Relaxed crystal structures

ZrTaS4 (P2/m), relaxed in optB86b-vdW:
{"group": "P2/m", "cell": {"a": 6.061, "b": 3.476, "c": 5.866, "beta": 90.36}, "sites": [["Zr", "1a", 0, 0, 0], ["Ta", "1e", 0.5, 0.5, 0], ["S", "2m", 0.3436, 0, 0.2558], ["S", "2n", 0.1773, 0.5, 0.7403]]}

CuTa2S4 (P3m1), relaxed in optB86b-vdW:
{"group": "P3m1", "cell": {"a": 3.347, "c": 12.72}, "sites": [["Cu", "1a", 0, 0, 0], ["Ta", "1a", 0, 0, 0.228], ["Ta", "1b", "1/3", "2/3", 0.7045], ["S", "1a", 0, 0, 0.5846], ["S", "1a", 0, 0, 0.8276], ["S", "1b", "1/3", "2/3", 0.1021], ["S", "1b", "1/3", "2/3", 0.3485]]}

CuTa2S4 (Pmn21), relaxed in optB86b-vdW:
{"group": "Pmn2_1", "cell": {"a": 3.344, "b": 5.786, "c": 12.952}, "sites": [["Cu", "2a", 0, 0.0876, 0.465], ["Ta", "2a", 0, 0.0994, 0.2501], ["Ta", "2a", 0, 0.4281, 0.7499], ["S", "2a", 0, 0.4194, 0.1268], ["S", "2a", 0, 0.4291, 0.3746], ["S", "2a", 0, 0.0823, 0.6338], ["S", "2a", 0, 0.0901, 0.8686]]}

Ta2ReS6 (Cm), relaxed in optB86b-vdW:
{"group": "Cm", "cell": {"a": 5.616, "b": 9.727, "c": 6.368, "beta": 106.88}, "sites": [["Ta", "4b", 0, 0.1667, 0], ["Re", "2a", 0.5001, 0, 0.0001], ["S", "2a", 0.7415, 0, 0.7434], ["S", "2a", 0.9103, 0, 0.2572], ["S", "4b", 0.2525, 0.163, 0.7433], ["S", "4b", 0.4219, 0.1629, 0.257]]}

Mo2ReS6 (Cm), no spin, relaxed in optB86b-vdW:
{"group": "Cm", "cell": {"a": 5.448, "b": 9.443, "c": 6.408, "beta": 106.42}, "sites": [["Mo", "4b", 0, 0.166, 0], ["Re", "2a", 0.501, 0, 0.0001], ["S", "2a", 0.7446, 0, 0.7419], ["S", "2a", 0.9161, 0, 0.2586], ["S", "4b", 0.2501, 0.1652, 0.743], ["S", "4b", 0.4211, 0.1652, 0.2573]]}
